Relaxed structures: F-43m GaAs(110) on F-43m ScPdSb(110)

4 cells of GaAs(110) on 3 of ScPdSb(110), with [1-10] along [1-1-2]; the film is strained by −3.0% and −3.0% in the plane and +1.9% along its normal. The learned potential PET-MAD placed the film on the substrate, for up to three pairs of terminations. DFT then relaxed up to 6 Å on each side of the interface, with the rest of the substrate held and the rest of the film rigid, and the same atoms of each slab alone.

The interface (48 As, 48 Ga, 30 Pd, 30 Sb and 30 Sc atoms), relaxed in r2SCAN+rVV10:
186
Lattice="4.4745 6.3279 0 -8.949 6.3279 0 0 0 60.48" pbc="T T F"
Sb -6.704 6.231 7.624
Sb -2.229 6.231 7.624
Sb 2.246 6.231 7.624
Pd 0.005 1.503 7.89
Sc -2.232 3.106 7.909
Pd -4.469 7.831 7.89
Pd 0.005 7.831 7.89
Sc -6.707 9.434 7.909
Sc -2.232 9.434 7.909
Sb -4.473 3.171 10.01
Sb 0.001 3.171 10.01
Pd -2.237 4.744 10.046
Pd 2.237 4.744 10.046
Sc -4.471 6.318 9.983
Sc 0.003 6.318 9.983
Sb -4.473 9.499 10.01
Pd -2.237 11.072 10.046
Sc -4.471 12.646 9.983
Pd 0 1.582 12.251
Sc -2.237 3.164 12.251
Sc 2.237 3.164 12.251
Sb -6.712 6.328 12.251
Sb -2.237 6.328 12.251
Sb 2.237 6.328 12.251
Pd -4.474 7.91 12.251
Pd 0 7.91 12.251
Sc -2.237 9.492 12.251
Sc 0 0 14.488
Sb -4.475 3.164 14.488
Sb 0 3.164 14.488
Pd -6.712 4.746 14.488
Pd -2.237 4.746 14.488
Pd 2.237 4.746 14.488
Sc -4.474 6.328 14.488
Sc 0 6.328 14.488
Sb -4.474 9.492 14.488
Pd 0 1.582 16.726
Sc -2.237 3.164 16.726
Sc 2.237 3.164 16.726
Sb -6.712 6.328 16.726
Sb -2.237 6.328 16.726
Sb 2.237 6.328 16.726
Pd -4.474 7.91 16.726
Pd 0 7.91 16.726
Sc -2.237 9.492 16.726
Sc 0 0 18.963
Sb -4.475 3.164 18.963
Sb 0 3.164 18.963
Pd -6.712 4.746 18.963
Pd -2.237 4.746 18.963
Pd 2.237 4.746 18.963
Sc -4.474 6.328 18.963
Sc 0 6.328 18.963
Sb -4.474 9.492 18.963
Pd 0 1.582 21.2
Sc -2.237 3.164 21.2
Sc 2.237 3.164 21.2
Sb -6.712 6.328 21.2
Sb -2.237 6.328 21.2
Sb 2.237 6.328 21.2
Pd -4.474 7.91 21.2
Pd 0 7.91 21.2
Sc -2.237 9.492 21.2
Sb -0.008 3.168 23.411
Pd -2.259 4.742 23.417
Pd -6.706 4.757 23.43
Pd 2.233 4.755 23.446
Sc -0.011 6.305 23.419
Sb -4.474 9.501 23.441
Sb -0.017 9.482 23.424
Sc -4.481 12.644 23.412
Sc -4.481 6.352 23.457
Pd -0.02 1.546 25.584
Sc -2.287 3.126 25.622
Sb -6.718 6.381 25.644
Pd -0.026 7.839 25.608
Sc 2.249 3.204 25.673
Sb -2.295 6.32 25.653
Pd -4.481 7.984 25.729
Sc -2.252 9.532 25.678
Sb 2.236 6.309 25.753
Sb 0.05 3.266 27.613
Pd -2.341 4.741 27.835
Pd -6.799 4.935 27.847
Sb -0.086 9.445 27.769
Sc -0.166 6.308 27.909
Sc -4.51 6.376 27.936
Sc 0.011 0.254 28.004
Sb -4.438 9.642 27.963
Pd 2.324 4.843 28.093
As -1.755 1.719 30.118
Ga -3.139 5.467 30.097
As -3.571 8.112 30.086
As -5.796 5.189 30.188
As 0.622 5.153 30.241
Ga -1.308 9.088 30.183
Ga 0.415 2.738 30.335
Ga 2.949 5.703 30.522
As -7.041 8.251 32.148
Ga -6.901 5.855 32.222
Ga -4.693 8.851 32.164
Ga -2.478 2.481 32.332
As -2.457 4.918 32.345
As -0.336 8.237 32.299
As -4.653 11.245 32.309
Ga -0.247 5.863 32.439
As -1.352 1.796 34.346
Ga 0.916 2.595 34.288
As -5.891 5.032 34.3
Ga -3.603 5.739 34.332
Ga 3.169 5.73 34.319
As -3.665 8.135 34.283
Ga -1.406 8.958 34.348
As 0.894 4.994 34.361
Ga -2.47 2.593 36.359
As -2.502 4.989 36.359
Ga -6.944 5.757 36.359
Ga -0.232 5.757 36.359
As -6.976 8.153 36.359
As -0.264 8.153 36.359
Ga -4.707 8.921 36.359
As -4.739 11.317 36.359
As -1.383 1.825 38.394
Ga 0.886 2.593 38.394
As -5.857 4.989 38.394
As 0.854 4.989 38.394
Ga -3.588 5.757 38.394
Ga 3.123 5.757 38.394
As -3.62 8.153 38.394
Ga -1.351 8.921 38.394
Ga -2.47 2.593 40.429
As -2.502 4.989 40.429
Ga -6.944 5.757 40.429
Ga -0.232 5.757 40.429
As -6.976 8.153 40.429
As -0.264 8.153 40.429
Ga -4.707 8.921 40.429
As -4.739 11.317 40.429
As -1.383 1.825 42.464
Ga 0.886 2.593 42.464
As -5.857 4.989 42.464
As 0.854 4.989 42.464
Ga -3.588 5.757 42.464
Ga 3.123 5.757 42.464
As -3.62 8.153 42.464
Ga -1.351 8.921 42.464
Ga -2.47 2.593 44.499
As -2.502 4.989 44.499
Ga -6.944 5.757 44.499
Ga -0.232 5.757 44.499
As -6.976 8.153 44.499
As -0.264 8.153 44.499
Ga -4.707 8.921 44.499
As -4.739 11.317 44.499
As -1.383 1.825 46.534
Ga 0.886 2.593 46.534
As -5.857 4.989 46.534
As 0.854 4.989 46.534
Ga -3.588 5.757 46.534
Ga 3.123 5.757 46.534
As -3.62 8.153 46.534
Ga -1.351 8.921 46.534
Ga -2.483 2.602 48.544
Ga -6.957 5.766 48.544
Ga -0.245 5.766 48.544
Ga -4.72 8.93 48.544
As -2.523 5.004 48.589
As -6.997 8.168 48.589
As -0.286 8.168 48.589
As -4.76 11.332 48.589
As -1.38 1.825 50.569
As -5.854 4.989 50.569
As 0.857 4.989 50.569
As -3.617 8.153 50.569
Ga 0.902 2.584 50.701
Ga -3.572 5.748 50.701
Ga 3.14 5.748 50.701
Ga -1.335 8.912 50.701
Ga -2.814 2.832 52.209
Ga -7.289 5.996 52.209
Ga -0.577 5.996 52.209
Ga -5.051 9.16 52.209
As -2.677 5.109 52.912
As -7.152 8.273 52.912
As -0.44 8.273 52.912
As -4.914 11.437 52.912

The strained slab of F-43m GaAs(110) alone (48 As and 48 Ga atoms), relaxed in r2SCAN+rVV10:
96
Lattice="4.4745 6.3279 0 -8.949 6.3279 0 0 0 36" pbc="T T F"
As -1.621 1.972 6.523
As -6.096 5.136 6.524
As 0.616 5.136 6.523
As -3.858 8.3 6.524
Ga 0.479 2.86 7.23
Ga -3.996 6.024 7.23
Ga 2.716 6.024 7.23
Ga -1.758 9.188 7.23
Ga -2.517 2.608 8.737
Ga -6.992 5.772 8.737
Ga -0.28 5.772 8.737
Ga -4.755 8.936 8.737
As -2.567 5.016 8.872
As -7.041 8.18 8.872
As -0.329 8.18 8.873
As -4.804 11.344 8.872
As -1.474 1.87 10.847
As -5.949 5.034 10.848
As 0.763 5.034 10.848
As -3.711 8.198 10.848
Ga 0.806 2.631 10.903
Ga -3.669 5.795 10.903
Ga 3.043 5.795 10.903
Ga -1.431 8.959 10.903
Ga -2.538 2.623 12.913
As -2.57 5.019 12.913
Ga -7.012 5.787 12.913
Ga -0.301 5.787 12.913
As -7.044 8.183 12.913
As -0.332 8.183 12.913
Ga -4.775 8.95 12.913
As -4.807 11.347 12.913
As -1.451 1.855 14.948
Ga 0.818 2.623 14.948
As -5.926 5.019 14.948
As 0.786 5.019 14.948
Ga -3.656 5.787 14.948
Ga 3.055 5.787 14.948
As -3.688 8.183 14.948
Ga -1.419 8.95 14.948
Ga -2.538 2.623 16.983
As -2.57 5.019 16.983
Ga -7.012 5.787 16.983
Ga -0.301 5.787 16.983
As -7.044 8.183 16.983
As -0.332 8.183 16.983
Ga -4.775 8.95 16.983
As -4.807 11.347 16.983
As -1.451 1.855 19.018
Ga 0.818 2.623 19.018
As -5.926 5.019 19.018
As 0.786 5.019 19.018
Ga -3.656 5.787 19.018
Ga 3.055 5.787 19.018
As -3.688 8.183 19.018
Ga -1.419 8.95 19.018
Ga -2.538 2.623 21.053
As -2.57 5.019 21.053
Ga -7.012 5.787 21.053
Ga -0.301 5.787 21.053
As -7.044 8.183 21.053
As -0.332 8.183 21.053
Ga -4.775 8.95 21.053
As -4.807 11.347 21.053
As -1.451 1.855 23.088
Ga 0.818 2.623 23.088
As -5.926 5.019 23.088
As 0.786 5.019 23.088
Ga -3.656 5.787 23.088
Ga 3.055 5.787 23.088
As -3.688 8.183 23.088
Ga -1.419 8.95 23.088
Ga -2.551 2.632 25.098
As -2.591 5.034 25.144
Ga -7.025 5.796 25.098
Ga -0.314 5.796 25.098
As -7.066 8.198 25.144
As -0.354 8.198 25.144
Ga -4.788 8.96 25.098
As -4.828 11.362 25.144
As -1.448 1.855 27.123
As -5.923 5.019 27.123
As 0.789 5.019 27.123
As -3.685 8.183 27.123
Ga 0.834 2.614 27.255
Ga -3.64 5.778 27.255
Ga 3.072 5.778 27.255
Ga -1.403 8.942 27.255
Ga -2.882 2.862 28.763
Ga -7.357 6.026 28.763
Ga -0.645 6.026 28.763
Ga -5.12 9.19 28.763
As -2.745 5.139 29.466
As -7.22 8.303 29.466
As -0.508 8.303 29.466
As -4.982 11.467 29.466
